Relaxed point defects in AgAu6Sc7O14 (P-1)

Each is one defect in a periodic cell, named by the atoms that it adds and removes. Nearby atoms may have rearranged, and its site needn't be the most stable one. Unless it was free, the lattice is the bulk crystal's, which may come from another functional.

Sc in place of one O atom (Ag4Au24O55Sc29, charge +1), loosely relaxed in r2SCAN:
112
Lattice="7.9336 -6.6947 -6.1119 1.2198 -1.4081 12.2224 -7.9339 -8.103 6.1114" pbc="T T T"
O 5.504 -8.836 -4.104
Sc 6.076 -7.08 -3.086
O 4.297 -7.441 -2.045
O 3.663 -4.2 -2.011
Au 0.896 -9.569 0.005
Au 7.26 -8.486 -0.004
Ag 4.494 -6.91 0.027
Au 3.633 -4.174 0.015
Au 0.597 -3.184 -0.009
Ag -0.022 -0.028 0.016
Au 1.316 -6.484 0.12
Au 2.388 -12.531 0.173
Sc 3.225 -9.244 1.077
O 7.26 -8.486 2.03
O -1.391 -8.366 2.017
O -1.869 -5.305 2.039
O 3.666 -4.273 2.042
O 0.618 -3.198 2.034
O 0.016 -14.822 2.133
O -0.585 -11.718 2.109
O 4.717 -10.509 2.058
O 4.077 -7.645 2.097
O 1.305 -6.471 2.177
O 2.416 -12.532 2.269
O 2.05 -9.615 2.598
Sc -0.03 -9.778 2.712
Sc -0.641 -6.696 3.045
Sc 1.827 -4.609 3.014
Sc -1.231 -3.549 3.001
Sc 0.582 -13.132 3.124
Sc -2.437 -11.97 3.089
Sc -3.108 -8.803 3.137
Sc -3.714 -5.671 3.113
Sc 4.874 -5.635 3.09
Sc 1.204 -1.45 3.119
Sc 5.554 -8.808 3.21
Sc 2.369 -7.761 3.588
Sc 3.083 -11.021 3.67
O -1.79 -10.195 4.006
O -1.271 -13.433 4.098
O -4.939 -9.204 4.111
O 0.442 -8.144 4.057
O -2.446 -7.037 4.106
O 6.097 -7.03 4.077
O 0.002 -4.941 4.054
O -3.011 -3.898 4.08
O 2.444 -2.867 4.07
O -0.649 -1.813 4.077
O 3.086 -5.918 4.164
O 3.836 -9.168 4.302
Au 1.09 -11.383 5.405
Au -1.165 -13.35 6.118
Au -1.785 -10.229 6.052
Au -4.945 -9.18 6.133
Au -2.455 -7.074 6.114
Au 6.104 -7.039 6.139
Au 0.037 -4.976 6.093
Au -2.841 -4.077 6.095
Au 2.458 -2.831 6.109
Ag 0.484 -8.254 6.156
Au 3.046 -5.984 6.198
Au 3.709 -9.144 6.284
O -1.259 -13.422 8.14
O -1.847 -10.251 8.094
O -2.459 -7.046 8.126
O 0.027 -4.98 8.129
O 2.461 -2.816 8.146
O 1.849 -14.444 8.167
O 4.281 -12.39 8.178
O 1.18 -11.286 8.207
O -4.932 -9.189 8.154
O 0.619 -8.121 8.241
O 6.086 -7.038 8.179
O 3.043 -6.04 8.222
O 3.637 -9.117 8.26
Sc 0.023 -14.817 9.128
Sc -0.59 -11.642 9.118
Sc -1.239 -8.479 9.144
Sc -4.278 -7.438 9.13
Sc -1.804 -5.317 9.095
Sc 3.648 -4.243 9.143
Sc 0.637 -3.182 9.118
Sc 2.411 -12.634 9.181
Sc -3.66 -10.569 9.167
Sc 4.862 -10.58 9.171
Sc 1.806 -9.582 9.21
Sc 1.222 -6.407 9.245
Sc 4.274 -7.424 9.291
O 3.118 -10.94 10.083
O -3.081 -8.828 10.105
O 1.168 -1.441 10.125
O 0.551 -13.106 10.193
O -2.47 -12.012 10.174
O -0.117 -9.879 10.18
O -6.068 -7.82 10.209
O -0.656 -6.682 10.172
O -3.503 -5.77 10.248
O 1.815 -4.575 10.178
O -1.198 -3.586 10.151
O 2.443 -7.774 10.294
Au -2.471 -11.99 12.228
Au -0.308 -9.742 12.199
Ag -3.131 -8.822 12.245
Au -6.08 -7.762 12.249
Au -0.648 -6.694 12.219
Au -1.187 -3.553 12.198
Au 0.516 -13.233 12.251
Au -3.599 -5.736 12.278
O -2.45 -11.979 14.277
O -3.104 -8.81 14.384
Sc -4.904 -9.139 15.366
O -4.313 -7.377 16.431

Sc in place of one O atom (Ag4Au24O55Sc29, charge +3), loosely relaxed in r2SCAN:
112
Lattice="7.9336 -6.6947 -6.1119 1.2198 -1.4081 12.2224 -7.9339 -8.103 6.1114" pbc="T T T"
O 7.693 -6.58 -4.241
O 5.519 -8.725 -4.028
Sc 6.076 -7.054 -2.788
O 4.212 -7.361 -2.062
O 3.658 -4.269 -2.066
Au 2.417 -12.678 -0.02
Au 4.909 -10.524 0.027
Au 1.825 -9.513 0.017
Au 7.32 -8.439 0.012
Au 1.271 -6.327 -0.001
Au 3.694 -4.271 0
Au 0.605 -3.232 -0.01
Ag 4.246 -7.386 0.079
Au -0.555 -11.426 0.733
O 2.463 -12.706 2.009
O 7.289 -8.459 2.044
O 1.243 -6.316 2.033
O 0.59 -3.153 2.018
O 4.918 -10.526 2.073
O 1.845 -9.469 2.05
O -1.184 -8.422 2.059
O -1.831 -5.249 2.065
O 3.709 -4.259 2.05
O 4.326 -7.377 2.221
Sc 0.664 -13.055 3.02
Sc 3.065 -10.923 2.99
Sc -3.036 -8.772 3.015
Sc 1.839 -4.548 3.009
Sc 1.247 -1.428 2.999
Sc -2.508 -11.951 3.138
Sc 5.521 -8.788 3.15
Sc 2.464 -7.711 3.075
Sc -0.593 -6.645 3.065
Sc -3.665 -5.629 3.091
Sc 4.918 -5.625 3.128
Sc -1.23 -3.504 3.067
Sc 0.059 -9.725 3.158
O -1.163 -13.29 4.047
O 1.173 -11.296 3.994
O -1.777 -10.238 4.025
O 2.437 -2.765 4.03
O -4.827 -9.18 4.057
O 3.61 -9.225 4.096
O 0.633 -8.04 4.064
O -2.405 -7.036 4.083
O 2.952 -5.9 4.114
O 0.009 -4.883 4.079
O -3.044 -3.831 4.095
O -0.542 -1.743 4.079
O 6.362 -7.059 4.229
Au 4.964 -7.037 5.782
Ag -7.166 -8.533 6.014
Au -1.219 -13.343 6.109
Au 1.196 -11.271 6.076
Au -1.757 -10.238 6.094
Au 3.53 -9.316 6.125
Au -4.622 -9.235 6.088
Au -2.397 -7.019 6.118
Au -0.026 -4.901 6.128
Au 2.46 -2.766 6.08
Au 6.774 -10.118 6.168
Ag 0.557 -8.094 6.168
Au 2.718 -5.818 6.154
Sc 7.564 -7.236 6.586
O 1.905 -14.429 8.079
O 1.23 -11.242 8.133
O -1.783 -10.237 8.137
O -4.849 -9.176 8.114
O 3.621 -9.19 8.146
O 6.26 -7.064 8.087
O 2.471 -2.82 8.126
O -1.254 -13.394 8.153
O 4.298 -12.319 8.153
O -2.407 -7.015 8.155
O 2.984 -5.963 8.167
O -0.008 -4.927 8.174
O 0.62 -8.093 8.264
Sc 0.081 -14.76 9.094
Sc -4.22 -7.411 9.147
Sc 4.259 -7.42 9.084
Sc 0.621 -3.128 9.144
Sc 2.421 -12.673 9.188
Sc -0.561 -11.666 9.223
Sc -3.609 -10.563 9.151
Sc 4.868 -10.564 9.175
Sc 1.807 -9.505 9.221
Sc -1.21 -8.469 9.179
Sc 1.189 -6.348 9.241
Sc -1.825 -5.269 9.204
Sc 3.644 -4.213 9.17
O -3.052 -8.813 10.118
O -6.138 -7.76 10.091
O 1.242 -1.377 10.133
O 0.638 -13.062 10.152
O -2.422 -11.964 10.218
O 3.056 -10.923 10.207
O -0.009 -9.891 10.229
O 2.506 -7.733 10.185
O -0.646 -6.681 10.228
O -3.683 -5.634 10.176
O 1.83 -4.549 10.19
O -1.176 -3.501 10.252
Au -2.411 -12.003 12.245
Ag -3.042 -8.781 12.215
Au -6.088 -7.738 12.153
Au -3.661 -5.637 12.223
Au 0.014 -9.888 12.255
Au -0.638 -6.673 12.255
O -2.443 -11.998 14.276
O -3.012 -8.783 14.314
Sc -4.854 -9.142 15.239
O -4.284 -7.39 16.294

Sc in place of one O atom (Ag4Au24O55Sc29, charge +5), loosely relaxed in r2SCAN:
112
Lattice="7.9336 -6.6947 -6.1119 1.2198 -1.4081 12.2224 -7.9339 -8.103 6.1114" pbc="T T T"
O 5.419 -8.808 -4.053
Sc 5.87 -7.118 -2.855
O 3.671 -4.309 -2.099
O 4.116 -7.447 -2.047
Au 2.146 -11.629 -0.53
Au 3.684 -4.308 -0.06
Au 1.689 -9.16 -0.031
Au 7.294 -8.438 -0.031
Ag 4.251 -7.38 0.043
Au 1.225 -6.303 -0.047
Au 0.542 -3.126 -0.007
O -0.534 -11.732 2.035
O 4.88 -10.557 2.033
O 1.856 -9.467 1.971
O -1.277 -8.477 1.975
O 7.299 -8.448 2.012
O 1.276 -6.326 1.975
O -1.91 -5.308 2.045
O 3.669 -4.231 1.978
O 0.627 -3.091 2.034
O 4.292 -7.4 2.122
O 2.451 -12.82 2.178
Sc -0.011 -9.807 2.948
Sc -0.57 -6.707 2.933
Sc -2.441 -12.022 2.989
Sc 3.074 -10.88 2.99
Sc 4.891 -5.648 3.04
Sc 1.847 -4.609 2.996
Sc -1.248 -3.548 2.984
Sc -3.05 -8.862 3.09
Sc 5.495 -8.776 3.091
Sc 2.461 -7.735 3.096
Sc -3.62 -5.736 3.248
Sc 0.648 -12.871 3.315
Sc 1.284 -1.539 3.281
O 0.599 -8.104 3.949
O -1.196 -13.479 4.015
O -1.781 -10.288 4.019
O 0.008 -4.92 4.002
O -0.627 -1.728 4.008
O 1.253 -11.147 4.064
O -4.857 -9.389 4.114
O 3.646 -9.192 4.06
O -2.256 -7.117 4.09
O 6.139 -7.027 4.099
O 3.04 -5.948 4.056
O -3.025 -3.852 4.089
O 2.5 -2.859 4.082
O -5.052 -6.676 4.785
Au -1.215 -13.438 6.09
Au 1.181 -11.208 6.091
Au 6.635 -10.271 6.129
Au -1.811 -10.242 6.054
Au -4.991 -9.584 6.128
Au 3.625 -9.188 6.09
Ag 0.703 -8.097 6.057
Au -2.057 -7.052 6.109
Au 6.127 -7.068 6.128
Au 3.016 -5.99 6.084
Au 0.008 -4.911 6.059
Au -3.022 -3.856 6.116
Au 2.487 -2.828 6.136
Au 4.253 -12.361 6.25
Ag 8.67 -8.38 6.201
Sc -4.58 -7.107 6.787
O -1.208 -13.395 8.133
O 1.111 -11.221 8.112
O -1.86 -10.205 8.089
O 3.591 -9.21 8.114
O -4.993 -8.988 8.145
O -2.721 -7.019 8.119
O 2.971 -6.034 8.115
O -0.05 -4.931 8.112
O 0.513 -8.047 8.158
O 6.108 -7.132 8.155
O 2.477 -2.822 8.17
O 1.953 -14.458 8.293
O 4.234 -12.476 8.32
Sc 2.289 -12.563 9.016
Sc -3.649 -10.557 9.065
Sc 1.72 -9.427 9.114
Sc -1.289 -8.445 9.12
Sc 4.195 -7.43 9.074
Sc 3.648 -4.309 9.092
Sc 0.609 -3.156 9.114
Sc 0.029 -14.824 9.18
Sc -0.689 -11.62 9.194
Sc 4.798 -10.616 9.162
Sc 1.142 -6.331 9.179
Sc -1.848 -5.244 9.172
Sc -4.291 -7.376 9.701
O -0.093 -9.832 10.142
O 0.572 -13.009 10.175
O -2.503 -11.943 10.15
O 2.915 -10.81 10.154
O -3.066 -8.876 10.192
O 2.396 -7.727 10.153
O -0.72 -6.69 10.17
O 1.795 -4.579 10.179
O -1.223 -3.533 10.196
O 1.199 -1.444 10.17
O -6.24 -7.796 10.29
O -3.662 -5.536 10.303
Au 0.581 -13.124 12.222
Au -2.453 -11.983 12.193
Au -0.097 -9.855 12.17
Au -0.706 -6.701 12.219
Ag -3.028 -8.901 12.342
Au -6.102 -7.788 12.357
O -2.424 -12.02 14.232
O -3.068 -8.819 14.476
Sc -4.86 -9.264 15.467

Sc in place of one O atom (Ag4Au24O55Sc29, charge -1), loosely relaxed in r2SCAN:
112
Lattice="7.9336 -6.6947 -6.1119 1.2198 -1.4081 12.2224 -7.9339 -8.103 6.1114" pbc="T T T"
O 5.492 -8.779 -4.101
Sc 6.093 -7.031 -3.053
O 4.313 -7.39 -2.054
O 3.603 -4.231 -1.983
Au 7.278 -8.433 -0.017
Ag 4.268 -7.41 0.045
Au 1.207 -6.205 0.014
Au 0.567 -3.12 -0.017
Au 3.643 -4.228 0.054
Au 1.632 -9.092 0.46
O 2.508 -12.93 1.827
Sc 3.014 -10.88 1.777
O 5.09 -10.644 1.858
O 7.213 -8.456 2.023
O 1.189 -6.19 2.036
O -1.824 -5.324 2.011
O 0.629 -3.116 2.027
O -0.005 -14.753 2.067
O -0.75 -11.613 2.091
O -1.298 -8.49 2.107
O 4.349 -7.292 2.146
O 3.661 -4.213 2.092
Sc 2.431 -7.666 2.887
Sc -1.23 -3.511 2.937
Sc 0.611 -12.985 2.973
Sc -3.666 -5.656 3.041
Sc -2.504 -11.986 3.141
Sc -3.128 -8.798 3.083
Sc -0.595 -6.72 3.066
Sc 1.821 -4.512 3.113
Sc 1.196 -1.344 3.051
O 1.558 -11.119 3.216
Sc -0.09 -9.882 3.207
O 3.387 -9.471 3.234
Sc 5.385 -8.803 3.151
Sc 4.891 -5.605 3.157
O 0.685 -8.121 3.883
O -3.01 -3.877 3.975
O -1.212 -13.382 4.087
O -1.955 -10.191 4.119
O -4.976 -9.149 4.07
O -2.432 -7.039 4.086
O 6.172 -7.005 4.1
O 2.991 -5.962 4.066
O -0.033 -4.907 4.053
O 2.427 -2.741 4.076
O -0.622 -1.772 4.051
Sc 2.872 -10.738 4.724
Au 4.149 -8.748 5.932
Au -5.52 -6.221 5.949
Au 0.602 -11.206 5.958
Au -2.833 -3.885 5.963
Au 1.811 -14.341 6.079
Au -1.254 -13.392 6.133
Au 6.71 -10.196 6.091
Au -4.943 -9.187 6.109
Ag 1.322 -8.489 6.107
Au -2.415 -7.041 6.117
Au 6.234 -6.938 6.14
Au 2.996 -5.986 6.12
Au 0.012 -4.946 6.087
Au 2.428 -2.8 6.1
Au -1.988 -10.153 6.164
O 1.809 -14.386 8.103
O -0.009 -4.957 8.125
O 2.42 -2.864 8.121
O -1.255 -13.336 8.178
O 4.287 -12.358 8.161
O -1.829 -10.24 8.189
O -4.901 -9.158 8.153
O 0.617 -8.125 8.218
O -2.439 -7.025 8.152
O 6.097 -7.005 8.177
O 3.047 -5.992 8.166
O 3.617 -9.144 8.319
O 1.173 -11.275 8.36
Sc -0.016 -14.799 9.09
Sc -1.19 -8.46 9.123
Sc 1.201 -6.387 9.117
Sc 0.564 -3.154 9.109
Sc 2.416 -12.61 9.233
Sc -3.656 -10.536 9.17
Sc 4.812 -10.528 9.206
Sc -4.25 -7.408 9.18
Sc 4.251 -7.448 9.199
Sc -1.824 -5.286 9.167
Sc 3.604 -4.248 9.221
Sc -0.585 -11.618 9.275
Sc 1.845 -9.55 9.265
O -3.053 -8.785 10.121
O 1.196 -1.411 10.052
O 0.594 -13.109 10.244
O 3.086 -10.957 10.225
O -6.106 -7.658 10.156
O 2.42 -7.684 10.231
O -0.635 -6.684 10.176
O -3.72 -5.567 10.203
O 1.753 -4.562 10.168
O -1.239 -3.531 10.157
O -2.477 -11.928 10.254
O -0.07 -9.826 10.277
Ag -3.034 -8.868 12.203
Au -0.615 -6.713 12.205
Ag 1.188 -1.43 12.17
Au 0.581 -13.047 12.278
Au -2.496 -11.961 12.286
Au -0.064 -9.877 12.298
Au -3.536 -5.788 12.267
O -2.505 -11.99 14.319
O -3.053 -8.817 14.288
Sc -4.934 -9.152 15.156
O -4.296 -7.441 16.197

Sc in place of one O atom (Ag4Au24O55Sc29, charge -3), relaxed in r2SCAN:
112
Lattice="7.9336 -6.6947 -6.1119 1.2198 -1.4081 12.2224 -7.9339 -8.103 6.1114" pbc="T T T"
O 7.995 -6.868 -4.162
O 5.495 -8.809 -4.138
Sc 6.146 -7.032 -3.161
O 4.31 -7.373 -2.137
O 3.452 -4.278 -1.973
Au 4.865 -10.539 -0.058
Au 1.797 -9.524 0.041
Au 7.237 -8.44 -0.034
Ag 4.399 -7.203 -0.004
Au 1.239 -6.323 0.01
Au 0.575 -3.152 -0.001
Au 3.409 -4.239 0.084
O 2.574 -12.783 1.866
O 4.889 -10.551 1.983
O 7.227 -8.442 1.986
O 1.227 -6.282 2.028
O -1.829 -5.244 1.997
O 0.611 -3.168 2.05
O 1.77 -9.511 2.084
O 4.275 -7.36 2.129
O 3.635 -4.236 2.13
Sc 0.432 -12.889 2.178
O -1.241 -8.484 2.184
O -0.926 -11.259 2.46
Sc 3.036 -10.971 2.91
Sc 2.427 -7.732 3.021
Sc -0.619 -6.693 3.034
Sc -3.691 -5.599 2.961
Sc -1.234 -3.503 3.016
Sc -3.098 -8.755 3.084
Sc 5.436 -8.789 3.085
Sc 1.824 -4.562 3.095
Sc 1.218 -1.387 3.063
Sc 4.886 -5.637 3.2
Sc -2.43 -12.032 3.446
Sc 0.083 -9.855 3.407
O 1.295 -11.638 3.713
O -0.864 -13.499 3.764
O 3.595 -9.233 4.04
O 0.662 -7.902 4.033
O -2.465 -6.89 4.027
O -3.07 -3.834 4.012
O -5.008 -9.129 4.079
O 6.1 -7.109 4.146
O 2.991 -5.988 4.124
O -0.04 -4.883 4.057
O 2.424 -2.807 4.088
O -0.642 -1.759 4.053
Sc 0.532 -12.883 5.042
Au -2.039 -9.881 5.353
Au 4.249 -12.287 6.046
Au 6.703 -10.204 6.049
Au -5.383 -6.01 5.961
Au -4.9 -9.172 6.122
Au 3.536 -9.213 6.093
Au -2.442 -7.027 6.08
Au 3.012 -5.987 6.146
Au -0.044 -4.89 6.089
Au 2.457 -2.865 6.102
Au -1.825 -12.534 6.21
Au 0.597 -10.431 6.156
Ag 0.56 -7.716 6.172
Au 6.174 -6.975 6.195
O 1.845 -14.449 8.123
O 4.256 -12.257 8.074
O 3.597 -9.152 8.146
O -2.429 -7.057 8.132
O -0.007 -4.965 8.122
O 2.458 -2.849 8.114
O -4.89 -9.185 8.167
O 6.126 -6.935 8.249
O 2.998 -5.976 8.168
O -1.328 -13.41 8.321
O 1.229 -11.178 8.29
O -1.857 -10.199 8.261
O 0.608 -8.076 8.299
Sc -0.046 -14.752 9.148
Sc 2.39 -12.609 9.118
Sc 4.873 -10.508 9.144
Sc -4.271 -7.418 9.14
Sc 4.274 -7.397 9.106
Sc -1.848 -5.29 9.1
Sc 0.578 -3.147 9.054
Sc -0.627 -11.62 9.161
Sc -3.61 -10.557 9.189
Sc -1.239 -8.501 9.174
Sc 1.197 -6.353 9.247
Sc 3.644 -4.223 9.208
Sc 1.787 -9.508 9.273
O 0.612 -13.015 9.985
O 1.178 -1.452 9.993
O -3.676 -5.626 10.122
O -1.235 -3.53 10.123
O 3.11 -10.908 10.224
O -3.088 -8.766 10.16
O -6.076 -7.756 10.249
O 2.479 -7.722 10.213
O -0.674 -6.642 10.186
O 1.758 -4.531 10.176
O -2.472 -11.954 10.329
O -0.034 -9.849 10.315
Au 0.874 -13.636 12.088
Ag 1.203 -1.66 12.078
Ag -2.925 -8.872 12.226
Au -0.641 -6.647 12.202
Au -5.854 -8.027 12.271
Au -2.405 -11.983 12.384
Au -0.016 -9.902 12.357
O -3.071 -8.804 14.299
O -2.428 -11.989 14.448
Sc -4.914 -9.143 15.285
O -4.268 -7.343 16.17

Sc in place of one O atom (Ag4Au24O55Sc29, charge +2, atomic moments summing to 0.8 μB), loosely relaxed in r2SCAN:
112
Lattice="7.9336 -6.6947 -6.1119 1.2198 -1.4081 12.2224 -7.9339 -8.103 6.1114" pbc="T T T"
O 5.509 -8.841 -4.099
Sc 6.08 -7.085 -3.074
O 4.292 -7.451 -2.047
O 3.656 -4.214 -2.01
Au 0.931 -9.601 -0.112
Au 7.254 -8.485 0.004
Ag 4.536 -6.868 0.01
Au 3.631 -4.171 0.017
Au 0.601 -3.182 -0.004
Au 2.387 -12.548 0.147
Au 1.323 -6.49 0.115
Sc 3.283 -9.192 1.033
O 4.701 -10.48 2.041
O 7.244 -8.487 2.039
O -1.347 -8.414 2.047
O -1.86 -5.318 2.037
O 3.668 -4.265 2.043
O 0.625 -3.197 2.038
O 0.011 -14.829 2.123
O -0.591 -11.687 2.109
O 4.097 -7.633 2.082
O 2.408 -12.538 2.231
O 1.3 -6.472 2.159
O 2.003 -9.586 2.465
Sc -0.062 -9.802 2.883
Sc 1.832 -4.604 3.02
Sc -1.222 -3.554 3.005
Sc 0.573 -13.138 3.096
Sc -2.452 -11.982 3.091
Sc -3.121 -8.806 3.134
Sc -0.639 -6.696 3.055
Sc -3.711 -5.673 3.101
Sc 4.879 -5.625 3.091
Sc 1.206 -1.448 3.125
Sc 5.55 -8.805 3.24
Sc 3.066 -11.012 3.576
Sc 2.368 -7.755 3.551
O -1.818 -10.205 4.046
O -1.262 -13.429 4.097
O -4.941 -9.205 4.113
O 0.458 -8.131 4.086
O -2.447 -7.045 4.102
O 6.097 -7.022 4.084
O 0.009 -4.95 4.057
O -3.008 -3.906 4.068
O 2.444 -2.865 4.074
O -0.646 -1.816 4.084
O 3.085 -5.927 4.157
O 3.786 -9.173 4.272
Au 1.051 -11.323 5.333
Au -1.14 -13.336 6.12
Au -1.799 -10.23 6.089
Au -4.943 -9.178 6.137
Au -2.455 -7.078 6.116
Au 6.111 -7.036 6.142
Au 0.035 -4.979 6.098
Au -2.842 -4.089 6.082
Au 2.455 -2.833 6.112
Ag 0.499 -8.235 6.182
Au 3.041 -5.991 6.194
Au 3.684 -9.161 6.265
O -1.248 -13.409 8.144
O -1.836 -10.247 8.124
O -2.457 -7.048 8.132
O 0.022 -4.986 8.136
O 2.457 -2.822 8.149
O 1.846 -14.443 8.164
O 4.272 -12.382 8.175
O 1.188 -11.285 8.233
O -4.927 -9.185 8.16
O 3.634 -9.144 8.25
O 6.09 -7.044 8.18
O 3.036 -6.047 8.222
O 0.619 -8.126 8.264
Sc 0.02 -14.818 9.125
Sc -0.587 -11.641 9.14
Sc -4.278 -7.436 9.134
Sc -1.809 -5.316 9.101
Sc 3.641 -4.249 9.149
Sc 0.631 -3.185 9.115
Sc 2.41 -12.648 9.171
Sc -3.66 -10.567 9.176
Sc 4.88 -10.585 9.158
Sc 1.801 -9.578 9.207
Sc -1.24 -8.477 9.168
Sc 4.273 -7.436 9.273
Sc 1.22 -6.404 9.258
O 3.138 -10.946 10.134
O -3.084 -8.82 10.119
O 1.164 -1.441 10.123
O 0.559 -13.111 10.212
O -2.468 -12.01 10.186
O -0.107 -9.876 10.217
O -6.077 -7.8 10.205
O -0.664 -6.677 10.182
O -3.534 -5.74 10.236
O 1.811 -4.576 10.184
O -1.206 -3.588 10.157
O 2.452 -7.788 10.3
Au -2.47 -11.991 12.236
Au -0.252 -9.773 12.238
Ag -3.119 -8.823 12.248
Au -6.083 -7.756 12.244
Au -0.649 -6.708 12.222
Au -1.189 -3.558 12.203
Ag 1.193 -1.456 12.232
Au 0.527 -13.202 12.265
Au -3.614 -5.719 12.27
O -2.451 -11.984 14.284
O -3.1 -8.818 14.376
Sc -4.909 -9.148 15.361
O -4.31 -7.379 16.417

Sc in place of one O atom (Ag4Au24O55Sc29, charge +4, atomic moments summing to 0.5 μB), loosely relaxed in r2SCAN:
112
Lattice="7.9336 -6.6947 -6.1119 1.2198 -1.4081 12.2224 -7.9339 -8.103 6.1114" pbc="T T T"
Ag 7.705 -6.83 -5.776
O 5.429 -8.842 -4.069
Sc 5.939 -7.105 -2.975
O 4.184 -7.438 -2.085
O 3.654 -4.298 -2.093
Au 2.114 -11.649 -0.528
Au 3.676 -4.318 -0.051
Au 4.9 -10.552 0.016
Au 1.697 -9.169 -0.029
Au 7.306 -8.439 -0.032
Ag 4.29 -7.383 0.012
Au 1.23 -6.312 -0.037
Au 0.541 -3.172 -0.019
O -0.58 -11.685 2.018
O 4.867 -10.563 2.044
O 1.849 -9.478 1.979
O -1.276 -8.482 1.981
O 7.313 -8.443 2.019
O 1.274 -6.317 1.987
O 3.658 -4.223 1.99
O 0.607 -3.158 2.024
O 4.283 -7.402 2.1
O -1.915 -5.318 2.059
O 2.496 -12.804 2.17
Sc -0.573 -6.712 2.936
Sc -2.451 -12.018 3.011
Sc 3.061 -10.89 3.024
Sc -0.016 -9.823 2.972
Sc 4.888 -5.649 3.017
Sc 1.839 -4.594 3.036
Sc -1.247 -3.555 3.008
Sc -3.058 -8.861 3.082
Sc 5.492 -8.776 3.072
Sc 2.458 -7.735 3.083
Sc 1.231 -1.484 3.126
Sc 0.618 -12.941 3.171
Sc -3.626 -5.74 3.262
O -1.202 -13.467 4.009
O 1.221 -11.223 4.034
O -1.798 -10.275 4.033
O 0.603 -8.109 3.955
O 0.001 -4.939 4.026
O -0.621 -1.734 4.006
O -4.869 -9.399 4.092
O 3.643 -9.183 4.062
O -2.26 -7.124 4.1
O 6.123 -7.029 4.082
O 3.048 -5.954 4.055
O -3.034 -3.859 4.102
O 2.448 -2.795 4.05
O -5.054 -6.682 4.785
Au -1.211 -13.437 6.082
Au 1.173 -11.232 6.068
Au -1.822 -10.236 6.066
Au 6.692 -10.222 6.118
Au -4.978 -9.624 6.108
Au 3.625 -9.188 6.094
Ag 0.697 -8.101 6.062
Au -2.082 -7.05 6.12
Au 6.133 -7.073 6.111
Au 3.014 -5.996 6.083
Au 0.004 -4.917 6.079
Au 2.451 -2.79 6.116
Au 4.258 -12.364 6.261
Sc -4.614 -7.147 6.791
O -1.205 -13.4 8.129
O 1.116 -11.215 8.096
O -1.874 -10.199 8.101
O 3.598 -9.21 8.12
O -4.929 -8.977 8.123
O 6.087 -7.095 8.139
O -2.701 -7.02 8.134
O 2.974 -6.052 8.113
O -0.048 -4.926 8.129
O 0.512 -8.05 8.165
O 2.453 -2.81 8.162
O 1.944 -14.467 8.299
O 4.239 -12.475 8.328
Sc 2.29 -12.562 9.002
Sc -3.668 -10.548 9.098
Sc 1.727 -9.429 9.112
Sc -1.29 -8.443 9.133
Sc 4.215 -7.435 9.096
Sc 3.639 -4.306 9.053
Sc 0.03 -14.833 9.219
Sc -0.693 -11.619 9.171
Sc 4.82 -10.606 9.17
Sc 1.147 -6.333 9.182
Sc -1.849 -5.244 9.177
Sc 0.603 -3.145 9.166
Sc -4.299 -7.374 9.712
O -2.504 -11.948 10.145
O -0.088 -9.841 10.142
O 0.57 -12.993 10.159
O 2.924 -10.811 10.153
O -3.061 -8.868 10.21
O 2.401 -7.736 10.16
O -0.714 -6.688 10.179
O 1.808 -4.587 10.167
O -1.23 -3.521 10.189
O 1.187 -1.446 10.24
O -6.245 -7.801 10.274
O -3.656 -5.539 10.318
Au 0.552 -13.085 12.204
Au -2.458 -11.985 12.189
Au -0.096 -9.861 12.173
Au -0.709 -6.703 12.231
Au -6.11 -7.79 12.348
Ag -3.036 -8.896 12.356
O -2.426 -12.017 14.227
O -3.082 -8.818 14.486
Sc -4.88 -9.269 15.488
